Relaxed point defects in Fe5AlSi4 (P4/mmm)

Each is one defect in a periodic cell, named by the atoms that it adds and removes. Nearby atoms may have rearranged, and its site needn't be the most stable one. Unless it was free, the lattice is the bulk crystal's, which may come from another functional.

One interstitial Ni atom (Al10Fe50NiSi40, net moment 5 μB), relaxed in r2SCAN with the lattice free:
101
Lattice="2.7923 -8.2816 0.0001 -5.5554 -11.0324 0.0003 -13.8883 -27.5808 -13.8268" pbc="T T T"
Fe -16.625 -44.175 -13.79
Fe -16.683 -38.578 -13.773
Fe -13.875 -38.595 -13.78
Fe -16.646 -35.887 -13.797
Fe -13.905 -35.849 -13.803
Fe -11.148 -35.834 -13.801
Fe -16.673 -33.114 -13.798
Fe -13.907 -33.13 -13.781
Si -15.274 -42.761 -12.425
Si -15.28 -40.005 -12.41
Si -15.27 -37.228 -12.397
Si -12.493 -37.233 -12.418
Si -15.295 -34.489 -12.406
Si -12.513 -34.486 -12.402
Si -15.285 -31.72 -12.418
Si -12.504 -31.72 -12.425
Si -12.513 -28.965 -12.429
Si -12.507 -26.203 -12.394
Fe -11.118 -30.346 -11.153
Fe -13.893 -41.381 -11.118
Fe -13.883 -38.619 -11.115
Fe -13.893 -35.859 -11.103
Fe -11.111 -35.867 -11.116
Fe -13.898 -33.097 -11.115
Fe -11.112 -33.099 -11.12
Fe -13.894 -30.34 -11.146
Fe -11.117 -27.59 -11.114
Fe -11.12 -24.825 -11.103
Si -12.502 -37.241 -9.684
Si -12.5 -34.479 -9.681
Si -12.504 -31.729 -9.693
Si -9.719 -31.728 -9.687
Si -12.508 -28.957 -9.692
Si -9.722 -28.961 -9.687
Si -12.511 -26.205 -9.679
Si -9.728 -26.21 -9.678
Si -9.729 -23.445 -9.678
Si -9.735 -20.69 -9.69
Fe -11.116 -30.343 -8.472
Fe -8.334 -30.35 -8.452
Fe -8.341 -19.309 -8.47
Fe -11.116 -35.864 -8.448
Fe -11.102 -33.102 -8.449
Fe -11.122 -27.583 -8.446
Fe -8.333 -27.586 -8.447
Fe -11.115 -24.826 -8.438
Fe -8.34 -24.829 -8.438
Fe -8.338 -22.07 -8.449
Al -9.709 -31.718 -6.959
Al -9.736 -28.97 -6.974
Al -9.726 -26.204 -6.952
Al -6.947 -26.212 -6.954
Al -6.95 -23.453 -6.965
Al -9.73 -20.687 -6.982
Al -6.934 -20.681 -6.98
Al -6.967 -17.938 -6.97
Al -6.952 -15.171 -6.953
Al -9.732 -23.45 -6.95
Fe -8.309 -27.634 -5.474
Fe -8.338 -22.021 -5.493
Fe -5.53 -22.042 -5.476
Fe -8.318 -19.34 -5.46
Fe -5.572 -19.299 -5.452
Fe -2.804 -19.281 -5.458
Fe -5.587 -16.586 -5.475
Fe -5.564 -24.846 -5.445
Fe -5.56 -13.791 -5.353
Fe -8.339 -24.829 -5.334
Si -6.873 -26.341 -4.274
Si -6.916 -23.293 -4.349
Si -4.167 -15.367 -4.35
Si -4.186 -12.241 -4.322
Si -6.954 -20.685 -4.182
Si -4.24 -20.62 -4.234
Si -6.927 -17.962 -4.202
Si -4.171 -17.94 -4.172
Si -7 -15.228 -4.242
Si -4.176 -9.654 -4.164
Fe -5.772 -22.099 -2.715
Fe -5.563 -19.311 -2.722
Fe -2.815 -19.344 -2.719
Fe -8.06 -16.626 -2.714
Fe -5.431 -16.513 -2.716
Fe -2.721 -16.472 -2.721
Ni -6.15 -13.767 -2.732
Fe -4.01 -13.843 -2.743
Fe -1.901 -13.704 -2.749
Fe -2.888 -11.089 -2.723
Fe -2.752 -8.321 -2.722
Si -4.151 -17.943 -1.395
Si -4.188 -9.651 -1.403
Si -1.424 -9.653 -1.379
Si -4.275 -20.626 -1.315
Si -1.281 -15.303 -1.274
Si -1.334 -6.938 -1.349
Si -1.444 -4.193 -1.292
Si -4.155 -15.371 -1.17
Si -1.367 -12.263 -1.177
Si -4.209 -12.239 -1.207
Fe -2.781 -13.795 -0.072
Fe -0.019 -2.759 -0.054
